Relaxed surfaces of In4Al2S9 (P21)

Miller indices refer to the conventional cell with roughly a = 11.5 Å, b = 6.2 Å, c = 9.8 Å, beta = 101.3°. A slab's termination, or an adsorbate's site, needn't be the most stable one. Unless it was free, the lattice is the bulk crystal's, which may come from another functional.

A (001) slab (8 Al, 16 In and 36 S atoms), relaxed in r2SCAN+rVV10:
60
Lattice="6.2085 0 0 0 11.4748 0 0 0 31.1424" pbc="T T F"
S 1.374 2.701 7.18
S 1.373 6.853 7.186
S 1.334 10.511 7.262
S 4.176 4.777 7.861
S 4.45 0.953 8.011
S 4.448 8.599 8.016
In 0.359 4.775 8.091
Al 0.458 0.905 8.214
Al 0.456 8.648 8.221
In 3.155 2.837 9.169
In 3.156 6.713 9.172
In 3.217 10.515 9.158
S 1.594 0.934 10.217
S 1.594 8.616 10.225
S 1.64 4.777 10.257
S 4.694 2.887 11.32
S 4.696 6.666 11.325
S 4.72 10.512 11.306
In 0.045 0.976 12.352
In 0.12 4.775 12.394
In 0.05 8.577 12.361
Al 3.565 2.908 13.333
Al 3.567 6.64 13.336
S 1.347 2.852 13.515
S 1.348 6.695 13.539
In 3.469 10.518 13.505
S 1.07 10.52 13.656
S 4.451 4.774 14.287
S 4.5 1.124 14.367
S 4.503 8.431 14.361
S 1.396 4.595 16.775
S 1.399 8.763 16.781
S 1.346 0.945 16.855
S 4.174 6.674 17.487
S 4.452 2.867 17.627
In 0.365 6.676 17.637
S 4.452 10.499 17.604
Al 0.461 2.811 17.81
Al 0.462 10.554 17.806
In 3.225 0.944 18.749
In 3.149 4.743 18.791
In 3.154 8.616 18.781
S 1.59 2.832 19.822
S 1.616 6.681 19.836
S 1.592 10.528 19.818
S 4.744 0.942 20.886
S 4.698 4.785 20.926
S 4.698 8.577 20.918
In 0.051 2.882 21.974
In 0.113 6.679 21.985
In 0.051 10.481 21.97
Al 3.562 4.814 22.928
Al 3.56 8.545 22.922
In 3.463 0.944 23.052
S 1.346 4.766 23.131
S 1.344 8.595 23.126
S 1.072 0.942 23.281
S 4.438 6.682 23.881
S 4.478 3.018 23.963
S 4.477 10.341 23.956

A (001) slab (12 Al, 24 In and 54 S atoms), relaxed in r2SCAN+rVV10 with the first 30 atoms held:
90
Lattice="6.2085 0 0 0 11.4748 0 0 0 40.7362" pbc="T T F"
S 1.35 0.943 16.848
S 1.398 4.599 16.764
S 1.4 8.762 16.773
S 4.172 6.675 17.487
S 4.451 2.867 17.627
In 0.364 6.677 17.628
S 4.45 10.5 17.607
Al 0.462 2.812 17.794
Al 0.461 10.553 17.797
In 3.222 0.945 18.755
In 3.146 4.743 18.789
In 3.151 8.616 18.782
S 1.584 2.834 19.806
S 1.61 6.683 19.83
S 1.585 10.526 19.81
S 4.715 0.942 20.906
S 4.689 4.791 20.93
S 4.689 8.574 20.926
In 0.042 2.882 21.948
In 0.118 6.68 21.981
In 0.047 10.484 21.955
Al 3.566 4.813 22.942
Al 3.566 8.547 22.939
In 3.468 0.949 23.108
S 1.347 4.759 23.109
S 1.346 8.6 23.129
S 1.068 0.95 23.249
S 4.455 6.682 23.889
S 4.502 3.026 23.972
S 4.504 10.338 23.963
S 1.374 2.701 7.18
S 1.373 6.853 7.186
S 1.334 10.511 7.262
S 4.176 4.777 7.861
S 4.45 0.953 8.011
S 4.448 8.599 8.016
In 0.359 4.775 8.091
Al 0.458 0.905 8.214
Al 0.456 8.648 8.221
In 3.155 2.837 9.169
In 3.156 6.713 9.172
In 3.217 10.515 9.158
S 1.594 0.934 10.217
S 1.594 8.616 10.225
S 1.64 4.777 10.257
S 4.694 2.887 11.32
S 4.696 6.666 11.325
S 4.72 10.512 11.306
In 0.045 0.976 12.352
In 0.12 4.775 12.394
In 0.05 8.577 12.361
Al 3.565 2.908 13.333
Al 3.567 6.64 13.336
S 1.347 2.852 13.515
S 1.348 6.695 13.539
In 3.469 10.518 13.505
S 1.07 10.52 13.656
S 4.451 4.774 14.287
S 4.5 1.124 14.367
S 4.503 8.431 14.361
S 1.346 2.851 26.449
S 1.396 6.502 26.369
S 1.399 10.669 26.375
S 4.174 8.58 27.081
S 4.452 0.93 27.197
S 4.452 4.773 27.221
In 0.365 8.582 27.231
Al 0.462 0.985 27.4
Al 0.461 4.717 27.403
In 3.225 2.85 28.343
In 3.149 6.649 28.385
In 3.154 10.523 28.375
S 1.592 0.96 29.412
S 1.59 4.739 29.416
S 1.616 8.588 29.43
S 4.744 2.848 30.479
S 4.698 6.691 30.519
S 4.698 10.484 30.512
In 0.051 0.912 31.564
In 0.051 4.788 31.568
In 0.113 8.585 31.579
Al 3.562 6.72 32.522
Al 3.56 10.452 32.515
In 3.463 2.851 32.645
S 1.346 6.672 32.725
S 1.344 10.501 32.72
S 1.072 2.849 32.875
S 4.438 8.589 33.475
S 4.477 0.772 33.55
S 4.478 4.925 33.557
